Relaxed structures from a DFT study of Mo on W's site in free-standing monolayer 2H-WSe2

They can include metastable forms and reference structures, such as a clean host or a free molecule. Learned potentials proposed many of the starting structures, and made any amorphous part.

A slab (MoSe72W35, charge -2), relaxed in r2SCAN+rVV10:
108
Lattice="19.7951 0 0 -9.8975 17.143 0 0 0 19" pbc="T T F"
Se 0 1.907 7.836
Se 3.299 1.905 7.823
Se 6.602 1.909 7.845
Se 9.898 1.906 7.827
Se 13.195 1.908 7.847
Se 16.497 1.904 7.824
Se -1.646 4.761 7.845
Se 1.647 4.761 7.845
Se 4.953 4.763 7.844
Se 8.25 4.762 7.839
Se 11.547 4.762 7.84
Se 14.843 4.763 7.845
Se -3.296 7.625 7.845
Se 0 7.624 7.824
Se 3.297 7.625 7.846
Se 6.6 7.619 7.828
Se 9.898 7.619 7.839
Se 13.196 7.619 7.828
Se -4.943 10.477 7.845
Se -1.647 10.478 7.839
Se 1.648 10.478 7.84
Se 4.944 10.477 7.846
Se 8.25 10.473 7.845
Se 11.545 10.473 7.845
Se -6.597 13.337 7.843
Se -3.295 13.332 7.825
Se 0.001 13.333 7.839
Se 3.296 13.332 7.827
Se 6.598 13.337 7.846
Se 9.898 13.335 7.823
Se -8.246 16.19 7.838
Se -4.95 16.189 7.843
Se -1.645 16.186 7.845
Se 1.647 16.186 7.847
Se 4.951 16.189 7.846
Se 8.246 16.189 7.838
Mo -0.002 0.002 9.496
W 3.294 0.018 9.497
W 6.6 -0.001 9.5
W 9.898 0.019 9.502
W 13.196 -0.001 9.502
W 16.504 0.018 9.499
W 1.661 2.842 9.497
W 4.931 2.848 9.499
W 14.865 2.848 9.501
W 18.135 2.841 9.498
W 8.268 2.856 9.501
W 11.527 2.856 9.502
W -3.298 5.716 9.5
W 0.001 5.74 9.499
W 3.299 5.716 9.5
W 6.608 5.73 9.501
W 9.898 5.716 9.501
W 13.189 5.73 9.501
W -1.628 8.572 9.501
W 1.629 8.572 9.501
W 4.965 8.563 9.502
W 8.239 8.556 9.501
W 11.557 8.556 9.501
W 14.831 8.563 9.501
W -6.597 11.429 9.499
W -3.288 11.446 9.501
W 0 11.43 9.502
W 3.289 11.446 9.502
W 6.598 11.429 9.501
W 9.898 11.45 9.5
W -4.929 14.275 9.499
W -1.658 14.269 9.501
W 1.659 14.269 9.503
W 4.929 14.275 9.501
W 8.267 14.283 9.499
W 11.529 14.283 9.497
Se 0.001 1.906 11.158
Se 3.297 1.904 11.172
Se 6.6 1.908 11.154
Se 9.897 1.906 11.177
Se 13.196 1.909 11.156
Se 16.499 1.904 11.174
Se -1.645 4.759 11.153
Se 1.647 4.759 11.153
Se 4.952 4.762 11.155
Se 8.249 4.762 11.163
Se 11.547 4.763 11.163
Se 14.844 4.762 11.156
Se -3.296 7.624 11.156
Se 0 7.623 11.177
Se 3.296 7.623 11.156
Se 6.6 7.619 11.175
Se 9.898 7.619 11.164
Se 13.196 7.619 11.175
Se -4.944 10.478 11.156
Se -1.648 10.477 11.164
Se 1.648 10.477 11.165
Se 4.945 10.477 11.157
Se 8.251 10.474 11.156
Se 11.546 10.474 11.155
Se -6.599 13.338 11.153
Se -3.297 13.333 11.175
Se 0 13.333 11.165
Se 3.297 13.333 11.177
Se 6.6 13.338 11.155
Se 9.899 13.337 11.174
Se -8.247 16.191 11.155
Se -4.952 16.19 11.153
Se -1.648 16.187 11.156
Se 1.647 16.187 11.158
Se 4.953 16.19 11.155
Se 8.248 16.19 11.158

A slab (MoSe72W35, charge -2), relaxed in HSE06:
108
Lattice="19.7233 0 0 -9.8616 17.0809 0 0 0 19" pbc="T T F"
Se 0 1.898 7.847
Se 3.287 1.897 7.829
Se 6.577 1.899 7.848
Se 9.862 1.897 7.832
Se 13.147 1.899 7.849
Se 16.436 1.898 7.828
Se -1.64 4.742 7.85
Se 1.641 4.743 7.848
Se 4.934 4.744 7.848
Se 8.219 4.744 7.843
Se 11.506 4.744 7.842
Se 14.79 4.744 7.849
Se -3.284 7.595 7.847
Se 0 7.595 7.83
Se 3.285 7.595 7.848
Se 6.576 7.59 7.832
Se 9.863 7.591 7.843
Se 13.149 7.591 7.832
Se -4.926 10.439 7.847
Se -1.643 10.438 7.842
Se 1.643 10.438 7.841
Se 4.927 10.438 7.848
Se 8.22 10.436 7.848
Se 11.505 10.436 7.848
Se -6.575 13.288 7.85
Se -3.284 13.283 7.83
Se 0 13.284 7.842
Se 3.283 13.282 7.83
Se 9.862 13.285 7.829
Se -8.219 16.133 7.847
Se -4.934 16.13 7.849
Se -1.641 16.127 7.847
Se 1.643 16.127 7.848
Se 8.219 16.133 7.849
Se 6.575 13.288 7.85
Se 4.935 16.129 7.85
Mo 0.001 0.001 9.5
W 3.283 0.019 9.499
W 9.862 0.014 9.5
W 16.441 0.02 9.5
W 1.657 2.834 9.499
W 4.915 2.837 9.499
W 8.234 2.845 9.5
W 11.49 2.846 9.5
W 14.809 2.837 9.5
W 18.065 2.832 9.5
W -3.286 5.695 9.5
W 0.001 5.715 9.5
W 3.287 5.694 9.5
W 6.582 5.707 9.5
W 9.863 5.693 9.5
W 13.142 5.707 9.5
W -1.627 8.54 9.5
W 1.627 8.541 9.5
W 4.945 8.532 9.5
W 8.21 8.527 9.5
W 11.515 8.528 9.5
W 14.781 8.533 9.5
W -6.572 11.387 9.5
W -3.279 11.401 9.5
W 0.001 11.386 9.5
W 3.278 11.4 9.5
W 6.574 11.386 9.5
W 9.863 11.405 9.5
W -4.911 14.223 9.5
W -1.652 14.219 9.5
W 1.652 14.219 9.5
W 4.911 14.221 9.5
W 8.237 14.229 9.5
W 11.487 14.23 9.5
W -3.286 17.079 9.5
W 3.287 17.078 9.5
Se -1.64 4.742 11.15
Se 6.576 13.288 11.15
Se 4.935 16.129 11.15
Se 0 1.898 11.152
Se 3.287 1.898 11.17
Se 6.576 1.9 11.151
Se 9.862 1.897 11.168
Se 13.147 1.899 11.151
Se 16.436 1.898 11.172
Se 1.642 4.742 11.151
Se 4.934 4.744 11.151
Se 8.219 4.744 11.157
Se 11.506 4.744 11.158
Se 14.79 4.745 11.151
Se -3.284 7.594 11.153
Se 0 7.595 11.17
Se 3.285 7.594 11.151
Se 6.576 7.59 11.168
Se 9.863 7.591 11.157
Se 13.149 7.591 11.168
Se -4.926 10.438 11.153
Se -1.643 10.438 11.158
Se 1.643 10.438 11.159
Se 4.927 10.438 11.152
Se 8.22 10.436 11.152
Se 11.505 10.436 11.151
Se -6.575 13.289 11.15
Se -3.284 13.283 11.17
Se 0 13.284 11.158
Se 3.283 13.281 11.171
Se 9.862 13.285 11.17
Se -8.218 16.134 11.152
Se -4.934 16.131 11.15
Se -1.641 16.127 11.152
Se 1.642 16.127 11.153
Se 8.219 16.133 11.151

A slab (MoSe72W35, charge -1, net moment 1 μB), relaxed in HSE06:
108
Lattice="19.7233 0 0 -9.8616 17.0809 0 0 0 19" pbc="T T F"
Se 3.277 1.886 7.844
Se 6.571 1.894 7.839
Se 9.855 1.898 7.84
Se 13.135 1.901 7.841
Se 16.406 1.916 7.832
Se 1.636 4.733 7.84
Se 4.924 4.739 7.842
Se 8.212 4.746 7.84
Se 11.499 4.749 7.839
Se -1.647 4.755 7.826
Se 14.784 4.756 7.841
Se -3.287 7.592 7.839
Se 0.001 7.589 7.841
Se 3.285 7.589 7.84
Se 6.572 7.594 7.839
Se 9.858 7.597 7.84
Se 13.146 7.598 7.84
Se -4.923 10.435 7.837
Se -1.638 10.436 7.839
Se 1.647 10.437 7.838
Se 4.933 10.442 7.84
Se 8.22 10.447 7.842
Se 11.507 10.444 7.839
Se -6.557 13.273 7.84
Se -3.275 13.279 7.837
Se 0.006 13.282 7.839
Se 3.29 13.286 7.841
Se 6.581 13.299 7.839
Se 9.867 13.301 7.844
Se -8.16 16.099 7.798
Se -4.911 16.123 7.84
Se -1.636 16.127 7.837
Se 1.643 16.132 7.839
Se 4.92 16.131 7.825
Se -0.029 1.875 7.869
Se 8.224 16.17 7.869
W 9.861 -0.002 9.5
W 16.373 0.039 9.5
W 1.634 2.841 9.5
W 4.925 2.838 9.5
W 8.211 2.847 9.5
W 11.494 2.851 9.5
W 14.775 2.857 9.5
W 18.015 2.882 9.5
W -3.282 5.698 9.5
W -0.006 5.69 9.5
W 3.28 5.69 9.5
W 6.569 5.695 9.5
W 9.857 5.697 9.5
W 13.14 5.702 9.5
W -4.929 8.543 9.5
W -1.643 8.541 9.5
W 1.645 8.542 9.5
W 4.93 8.541 9.5
W 8.214 8.545 9.5
W 11.502 8.547 9.5
W -6.563 11.379 9.5
W -3.28 11.384 9.5
W 0.006 11.384 9.5
W 3.287 11.387 9.5
W 6.575 11.396 9.5
W 9.867 11.397 9.5
W -8.19 14.237 9.5
W -4.913 14.224 9.5
W -1.637 14.23 9.5
W 1.644 14.234 9.5
W 4.932 14.242 9.5
W 8.219 14.246 9.5
Mo -9.734 17.008 9.5
W -6.563 17.055 9.5
W -3.274 17.076 9.5
W 3.286 17.075 9.5
Se -0.029 1.875 11.131
Se 8.224 16.17 11.131
Se 3.277 1.886 11.156
Se 6.571 1.894 11.161
Se 9.855 1.898 11.16
Se 13.135 1.901 11.159
Se 16.406 1.916 11.168
Se 1.635 4.733 11.161
Se 4.924 4.739 11.158
Se 8.212 4.746 11.16
Se 11.499 4.749 11.161
Se -1.647 4.755 11.174
Se 14.784 4.756 11.16
Se -3.287 7.592 11.161
Se 0.001 7.589 11.159
Se 3.285 7.589 11.16
Se 6.572 7.594 11.161
Se 9.858 7.597 11.16
Se 13.145 7.598 11.16
Se -4.923 10.435 11.163
Se -1.638 10.436 11.162
Se 1.647 10.437 11.162
Se 4.933 10.442 11.16
Se 8.22 10.448 11.158
Se 11.507 10.444 11.161
Se -6.557 13.273 11.16
Se -3.275 13.279 11.163
Se 0.006 13.282 11.161
Se 3.29 13.286 11.159
Se 6.581 13.299 11.16
Se 9.867 13.301 11.156
Se -8.16 16.099 11.202
Se -4.912 16.123 11.161
Se -1.636 16.127 11.163
Se 1.643 16.132 11.161
Se 4.92 16.131 11.174

A slab (MoSe72W35), relaxed in HSE06:
108
Lattice="19.7233 0 0 -9.8616 17.0809 0 0 0 19" pbc="T T F"
Se 0 1.894 7.843
Se 3.285 1.894 7.841
Se 6.574 1.896 7.839
Se 9.861 1.898 7.839
Se 13.149 1.898 7.839
Se 16.439 1.896 7.839
Se -1.643 4.745 7.839
Se 1.643 4.744 7.838
Se 4.93 4.742 7.84
Se 8.217 4.744 7.839
Se 11.504 4.745 7.838
Se 14.792 4.745 7.839
Se -3.286 7.591 7.838
Se 0.002 7.59 7.839
Se 3.288 7.59 7.839
Se 6.575 7.591 7.839
Se 9.861 7.592 7.839
Se 13.149 7.592 7.839
Se -4.929 10.437 7.839
Se -1.641 10.437 7.839
Se 1.646 10.436 7.838
Se 4.933 10.438 7.838
Se 8.22 10.44 7.839
Se 11.506 10.439 7.838
Se -6.571 13.283 7.84
Se -3.284 13.283 7.838
Se 0.003 13.283 7.838
Se 3.289 13.284 7.838
Se 6.575 13.286 7.837
Se 9.863 13.289 7.84
Se -8.218 16.132 7.841
Se -4.927 16.129 7.84
Se -1.641 16.13 7.839
Se 1.644 16.131 7.838
Se 4.931 16.131 7.838
Se 8.222 16.134 7.842
Mo 0.002 -0.001 9.5
W 6.577 -0.001 9.501
W 9.864 -0.001 9.5
W 13.149 0 9.499
W -1.639 2.846 9.5
W 1.639 2.846 9.501
W 4.93 2.844 9.501
W 8.217 2.846 9.5
W 11.505 2.848 9.5
W 14.793 2.846 9.5
W -3.287 5.694 9.5
W 0.001 5.693 9.5
W 3.286 5.692 9.5
W 6.573 5.693 9.5
W 9.861 5.694 9.5
W 13.148 5.693 9.5
W -4.929 8.539 9.5
W -1.642 8.539 9.5
W 1.645 8.539 9.5
W 4.931 8.54 9.5
W 8.218 8.542 9.5
W 11.505 8.541 9.5
W -6.573 11.385 9.5
W -3.284 11.386 9.5
W 0.004 11.385 9.5
W 3.289 11.386 9.5
W 6.576 11.389 9.5
W 9.864 11.39 9.5
W -8.213 14.238 9.5
W -4.926 14.231 9.501
W -1.641 14.232 9.5
W 1.646 14.233 9.5
W 4.932 14.233 9.499
W 8.216 14.239 9.5
W -6.575 17.074 9.501
W 6.578 17.078 9.499
Se 0 1.894 11.158
Se 3.285 1.894 11.16
Se 6.574 1.897 11.162
Se 9.862 1.898 11.161
Se 13.149 1.898 11.16
Se 16.439 1.896 11.161
Se -1.643 4.745 11.161
Se 1.643 4.744 11.163
Se 4.93 4.742 11.161
Se 8.217 4.745 11.161
Se 11.505 4.745 11.162
Se 14.792 4.744 11.161
Se -3.286 7.591 11.162
Se 0.002 7.591 11.162
Se 3.288 7.59 11.162
Se 6.575 7.591 11.162
Se 9.861 7.592 11.161
Se 13.149 7.591 11.161
Se -4.929 10.437 11.162
Se -1.64 10.437 11.162
Se 1.647 10.437 11.162
Se 4.933 10.438 11.161
Se 8.219 10.44 11.161
Se 11.506 10.439 11.162
Se -6.571 13.283 11.161
Se -3.283 13.283 11.162
Se 0.003 13.283 11.161
Se 3.289 13.284 11.161
Se 6.575 13.286 11.162
Se 9.863 13.289 11.16
Se -8.218 16.132 11.16
Se -4.927 16.129 11.162
Se -1.641 16.13 11.162
Se 1.645 16.131 11.161
Se 4.931 16.131 11.161
Se 8.222 16.134 11.157

A slab (MoSe72W35), relaxed in rev-vdW-DF2:
108
Lattice="19.8263 0 0 -9.9132 17.1701 0 0 0 19" pbc="T T F"
Se 0.001 1.909 7.821
Se 3.303 1.906 7.822
Se 6.609 1.907 7.819
Se 9.914 1.908 7.818
Se 13.219 1.907 7.818
Se 16.526 1.907 7.82
Se -1.651 4.772 7.819
Se 1.652 4.771 7.82
Se 4.956 4.768 7.819
Se 8.261 4.769 7.819
Se 11.566 4.769 7.819
Se 14.871 4.769 7.819
Se -3.304 7.632 7.819
Se 0 7.632 7.819
Se 3.305 7.631 7.819
Se 6.609 7.631 7.819
Se 9.913 7.631 7.818
Se 13.217 7.631 7.819
Se -4.957 10.493 7.818
Se -1.652 10.493 7.818
Se 1.652 10.492 7.819
Se 4.956 10.492 7.818
Se 8.261 10.493 7.819
Se 11.565 10.494 7.819
Se -6.607 13.355 7.819
Se -3.303 13.354 7.818
Se 0.001 13.354 7.818
Se 3.304 13.354 7.818
Se 6.608 13.354 7.818
Se 9.914 13.358 7.819
Se -8.26 16.217 7.821
Se -4.954 16.215 7.818
Se -1.651 16.216 7.818
Se 1.653 16.216 7.818
Se 4.957 16.215 7.818
Se 8.263 16.218 7.821
Mo 0.002 0.002 9.5
W 6.611 -0.001 9.5
W 9.914 0 9.499
W 13.218 -0.001 9.499
W -1.647 2.863 9.5
W 1.649 2.863 9.501
W 4.957 2.861 9.501
W 8.262 2.861 9.5
W 11.566 2.861 9.499
W 14.872 2.861 9.499
W -3.305 5.724 9.5
W 0.001 5.726 9.501
W 3.305 5.723 9.501
W 6.609 5.723 9.5
W 9.914 5.723 9.5
W 13.218 5.723 9.5
W -4.957 8.585 9.499
W -1.652 8.585 9.5
W 1.652 8.585 9.5
W 4.957 8.585 9.5
W 8.261 8.585 9.5
W 11.565 8.585 9.499
W -6.608 11.446 9.499
W -3.304 11.446 9.499
W 0 11.447 9.5
W 3.305 11.446 9.5
W 6.608 11.446 9.499
W 9.913 11.449 9.499
W -8.258 14.312 9.5
W -4.954 14.308 9.5
W -1.651 14.308 9.499
W 1.653 14.308 9.499
W 4.956 14.308 9.499
W 8.259 14.312 9.499
W -6.608 17.166 9.501
W 6.61 17.167 9.5
Se 0.001 1.908 11.18
Se 3.303 1.906 11.18
Se 6.609 1.907 11.181
Se 9.914 1.907 11.181
Se 13.219 1.907 11.18
Se 16.525 1.906 11.179
Se -1.652 4.772 11.181
Se 1.652 4.771 11.182
Se 4.957 4.768 11.182
Se 8.261 4.769 11.181
Se 11.566 4.769 11.181
Se 14.87 4.769 11.181
Se -3.305 7.632 11.181
Se 0 7.632 11.182
Se 3.305 7.631 11.181
Se 6.609 7.631 11.181
Se 9.913 7.631 11.181
Se 13.217 7.631 11.18
Se -4.957 10.493 11.181
Se -1.652 10.493 11.181
Se 1.652 10.493 11.181
Se 4.957 10.493 11.181
Se 8.261 10.493 11.18
Se 11.565 10.494 11.18
Se -6.607 13.354 11.18
Se -3.303 13.354 11.181
Se 0.001 13.354 11.181
Se 3.305 13.354 11.181
Se 6.608 13.354 11.18
Se 9.913 13.358 11.18
Se -8.261 16.217 11.179
Se -4.954 16.215 11.182
Se -1.65 16.215 11.181
Se 1.653 16.216 11.181
Se 4.957 16.215 11.181
Se 8.263 16.217 11.178

A slab (MoSe162W80), relaxed in r2SCAN+rVV10:
243
Lattice="29.6926 0 0 -14.8463 25.7145 0 0 0 19" pbc="T T F"
Se 0.002 1.906 7.837
Se 3.298 1.902 7.837
Se 6.598 1.905 7.835
Se 9.898 1.905 7.835
Se 13.197 1.905 7.835
Se 16.496 1.905 7.835
Se 19.795 1.905 7.835
Se 23.095 1.905 7.834
Se 26.398 1.903 7.837
Se -1.65 4.764 7.835
Se 1.649 4.764 7.836
Se 4.947 4.761 7.835
Se 8.247 4.762 7.835
Se 11.547 4.762 7.835
Se 14.846 4.762 7.835
Se 18.145 4.762 7.835
Se 21.444 4.762 7.835
Se 24.744 4.761 7.835
Se -3.3 7.619 7.835
Se -0.001 7.619 7.835
Se 3.299 7.619 7.835
Se 6.598 7.619 7.835
Se 9.898 7.619 7.835
Se 13.197 7.619 7.835
Se 16.496 7.619 7.835
Se 19.795 7.619 7.835
Se 23.094 7.619 7.835
Se -4.949 10.476 7.835
Se -1.65 10.476 7.835
Se 1.65 10.476 7.835
Se 4.949 10.476 7.835
Se 8.248 10.476 7.835
Se 11.547 10.476 7.835
Se 14.846 10.476 7.835
Se 18.145 10.476 7.835
Se 21.445 10.476 7.835
Se -6.598 13.334 7.835
Se -3.299 13.334 7.835
Se 0 13.334 7.835
Se 3.299 13.334 7.835
Se 6.598 13.334 7.835
Se 9.897 13.334 7.835
Se 13.197 13.334 7.835
Se 16.496 13.334 7.835
Se 19.795 13.334 7.835
Se -8.248 16.191 7.835
Se -4.949 16.191 7.835
Se -1.65 16.191 7.835
Se 1.65 16.191 7.835
Se 4.949 16.191 7.835
Se 8.248 16.191 7.835
Se 11.547 16.191 7.835
Se 14.846 16.191 7.834
Se 18.145 16.191 7.835
Se -9.897 19.047 7.834
Se -6.598 19.048 7.835
Se -3.299 19.048 7.835
Se 0 19.048 7.835
Se 3.299 19.048 7.835
Se 6.598 19.048 7.835
Se 9.897 19.048 7.834
Se 13.196 19.049 7.835
Se 16.495 19.048 7.835
Se -11.543 21.903 7.835
Se -8.245 21.904 7.834
Se -4.948 21.905 7.835
Se -1.65 21.905 7.835
Se 1.65 21.905 7.835
Se 4.949 21.905 7.835
Se 8.248 21.905 7.834
Se 11.546 21.906 7.834
Se 14.848 21.909 7.835
Se -13.19 24.76 7.836
Se -9.892 24.76 7.834
Se -6.597 24.762 7.834
Se -3.299 24.762 7.835
Se 0 24.762 7.835
Se 3.299 24.762 7.835
Se 6.599 24.762 7.834
Se 9.897 24.762 7.834
Se 13.199 24.763 7.837
Mo 0.005 0 9.5
W 6.602 -0.001 9.5
W 9.898 0 9.499
W 13.197 0 9.5
W 16.496 0 9.5
W 19.795 0 9.5
W 23.095 0 9.499
W -1.643 2.858 9.5
W 1.647 2.859 9.501
W 4.948 2.857 9.5
W 8.248 2.857 9.5
W 11.547 2.857 9.5
W 14.846 2.857 9.5
W 18.146 2.857 9.5
W 21.445 2.857 9.499
W 24.746 2.857 9.499
W -3.301 5.715 9.5
W -0.001 5.716 9.501
W 3.299 5.715 9.501
W 6.597 5.714 9.5
W 9.897 5.715 9.5
W 13.197 5.714 9.5
W 16.496 5.714 9.5
W 19.795 5.714 9.5
W 23.094 5.714 9.499
W -4.949 8.572 9.5
W -1.65 8.571 9.5
W 1.649 8.571 9.5
W 4.948 8.572 9.5
W 8.248 8.572 9.5
W 11.547 8.572 9.5
W 14.846 8.572 9.5
W 18.145 8.572 9.5
W 21.445 8.572 9.5
W -6.598 11.429 9.5
W -3.299 11.429 9.5
W 0 11.429 9.5
W 3.299 11.429 9.5
W 6.598 11.429 9.5
W 9.897 11.429 9.5
W 13.197 11.429 9.5
W 16.496 11.429 9.5
W 19.795 11.429 9.5
W -8.248 14.286 9.5
W -4.949 14.286 9.5
W -1.65 14.286 9.5
W 1.65 14.286 9.5
W 4.949 14.286 9.5
W 8.248 14.286 9.5
W 11.547 14.286 9.5
W 14.846 14.286 9.5
W 18.145 14.286 9.5
W -9.898 17.143 9.499
W -6.598 17.143 9.5
W -3.299 17.143 9.5
W 0 17.143 9.5
W 3.299 17.143 9.5
W 6.598 17.143 9.5
W 9.898 17.143 9.5
W 13.196 17.144 9.5
W 16.495 17.143 9.499
W -11.546 19.998 9.499
W -8.248 19.999 9.499
W -4.949 20 9.5
W -1.65 20 9.5
W 1.65 20 9.5
W 4.949 20 9.5
W 8.248 20 9.5
W 11.546 20 9.499
W 14.845 20.003 9.499
W -13.19 22.859 9.5
W -9.894 22.856 9.5
W -6.597 22.857 9.499
W -3.299 22.857 9.5
W 0 22.857 9.5
W 3.299 22.857 9.5
W 6.599 22.857 9.499
W 9.896 22.858 9.499
W 13.196 22.86 9.499
W -11.543 25.708 9.5
W 11.549 25.71 9.499
Se 0.001 1.905 11.164
Se 3.298 1.902 11.164
Se 6.599 1.904 11.165
Se 9.898 1.905 11.164
Se 13.197 1.905 11.164
Se 16.496 1.905 11.164
Se 19.795 1.905 11.164
Se 23.095 1.905 11.164
Se 26.397 1.903 11.162
Se -1.65 4.764 11.165
Se 1.649 4.764 11.166
Se 4.948 4.761 11.165
Se 8.248 4.762 11.165
Se 11.547 4.762 11.164
Se 14.846 4.762 11.164
Se 18.145 4.762 11.164
Se 21.444 4.762 11.164
Se 24.743 4.761 11.165
Se -3.3 7.619 11.165
Se -0.001 7.62 11.166
Se 3.299 7.619 11.165
Se 6.598 7.619 11.164
Se 9.898 7.619 11.164
Se 13.197 7.619 11.164
Se 16.496 7.619 11.164
Se 19.795 7.619 11.164
Se 23.094 7.619 11.164
Se -4.949 10.476 11.164
Se -1.65 10.476 11.164
Se 1.65 10.476 11.164
Se 4.949 10.476 11.164
Se 8.248 10.476 11.164
Se 11.547 10.476 11.164
Se 14.846 10.476 11.164
Se 18.145 10.476 11.164
Se 21.445 10.476 11.164
Se -6.598 13.334 11.164
Se -3.299 13.334 11.164
Se 0 13.334 11.164
Se 3.299 13.334 11.164
Se 6.598 13.334 11.164
Se 9.897 13.334 11.164
Se 13.197 13.334 11.164
Se 16.496 13.334 11.164
Se 19.795 13.334 11.164
Se -8.248 16.191 11.164
Se -4.949 16.191 11.164
Se -1.65 16.191 11.164
Se 1.65 16.191 11.164
Se 4.949 16.191 11.164
Se 8.248 16.191 11.164
Se 11.547 16.191 11.164
Se 14.846 16.191 11.165
Se 18.145 16.191 11.164
Se -9.897 19.047 11.165
Se -6.598 19.048 11.164
Se -3.299 19.048 11.164
Se 0 19.048 11.164
Se 3.299 19.048 11.164
Se 6.598 19.048 11.164
Se 9.897 19.048 11.165
Se 13.196 19.049 11.164
Se 16.495 19.049 11.164
Se -11.543 21.903 11.165
Se -8.245 21.903 11.165
Se -4.948 21.905 11.164
Se -1.65 21.905 11.164
Se 1.65 21.905 11.164
Se 4.949 21.905 11.164
Se 8.248 21.905 11.164
Se 11.546 21.906 11.164
Se 14.847 21.909 11.164
Se -13.19 24.76 11.164
Se -9.892 24.759 11.166
Se -6.596 24.762 11.165
Se -3.299 24.762 11.164
Se 0 24.762 11.164
Se 3.299 24.762 11.164
Se 6.599 24.762 11.164
Se 9.897 24.762 11.165
Se 13.199 24.762 11.162

A slab (MoSe72W35, charge -1, net moment 1 μB), relaxed in rev-vdW-DF2:
108
Lattice="19.8263 0 0 -9.9132 17.1701 0 0 0 19" pbc="T T F"
Se 0.002 1.906 7.822
Se 3.304 1.906 7.813
Se 6.61 1.909 7.824
Se 9.914 1.908 7.813
Se 13.218 1.909 7.824
Se 16.525 1.906 7.813
Se -1.649 4.768 7.825
Se 1.651 4.768 7.824
Se 4.959 4.768 7.825
Se 8.262 4.769 7.82
Se 11.566 4.769 7.82
Se 14.869 4.768 7.824
Se -3.302 7.633 7.824
Se 0.001 7.633 7.812
Se 3.304 7.633 7.824
Se 6.61 7.63 7.813
Se 9.914 7.63 7.82
Se 13.218 7.63 7.813
Se -4.953 10.492 7.824
Se -1.65 10.493 7.819
Se 1.652 10.493 7.82
Se 4.955 10.492 7.824
Se 8.263 10.491 7.824
Se 11.565 10.491 7.824
Se -6.607 13.356 7.824
Se -3.301 13.353 7.812
Se 0.001 13.353 7.819
Se 3.303 13.353 7.812
Se 6.609 13.356 7.824
Se 9.914 13.356 7.813
Se -8.261 16.216 7.823
Se -4.957 16.214 7.824
Se -1.65 16.213 7.824
Se 1.652 16.213 7.824
Se 4.959 16.214 7.824
Se 8.263 16.216 7.822
Mo 0.001 0 9.5
W 3.301 0.008 9.5
W 6.61 -0.001 9.5
W 9.914 0.009 9.5
W 13.218 -0.002 9.5
W 16.527 0.008 9.5
W 1.659 2.854 9.5
W 4.947 2.855 9.5
W 8.272 2.861 9.5
W 11.557 2.86 9.5
W 14.881 2.855 9.5
W 18.17 2.853 9.5
W -3.303 5.724 9.5
W 0.001 5.737 9.5
W 3.304 5.724 9.5
W 6.615 5.731 9.5
W 9.914 5.723 9.5
W 13.214 5.732 9.5
W -1.64 8.585 9.5
W 1.642 8.585 9.5
W 4.966 8.58 9.5
W 8.257 8.576 9.5
W 11.572 8.576 9.5
W 14.862 8.579 9.5
W -6.607 11.446 9.5
W 0 11.447 9.5
W 6.609 11.447 9.5
W -3.297 11.455 9.5
W 3.3 11.455 9.5
W 9.914 11.458 9.5
W -4.943 14.301 9.5
W -1.656 14.298 9.5
W 1.658 14.298 9.5
W 4.946 14.301 9.5
W 8.272 14.307 9.5
W 11.557 14.307 9.5
Se 0.001 1.906 11.178
Se 3.304 1.906 11.187
Se 6.61 1.909 11.176
Se 9.914 1.908 11.187
Se 13.218 1.909 11.175
Se 16.525 1.906 11.187
Se -1.649 4.768 11.175
Se 1.651 4.768 11.176
Se 4.959 4.768 11.176
Se 8.262 4.769 11.18
Se 11.566 4.769 11.18
Se 14.869 4.768 11.176
Se -3.302 7.633 11.176
Se 0.001 7.633 11.188
Se 3.304 7.633 11.176
Se 6.61 7.63 11.187
Se 9.914 7.63 11.18
Se 13.218 7.63 11.187
Se -4.953 10.492 11.176
Se -1.65 10.493 11.181
Se 1.652 10.493 11.18
Se 4.955 10.492 11.176
Se 8.263 10.491 11.176
Se 11.565 10.491 11.176
Se -6.607 13.356 11.176
Se -3.301 13.353 11.188
Se 0.001 13.353 11.181
Se 3.303 13.353 11.188
Se 6.609 13.356 11.176
Se 9.914 13.356 11.187
Se -8.261 16.216 11.177
Se -4.957 16.214 11.176
Se -1.65 16.213 11.176
Se 1.652 16.213 11.176
Se 4.959 16.214 11.175
Se 8.263 16.216 11.178
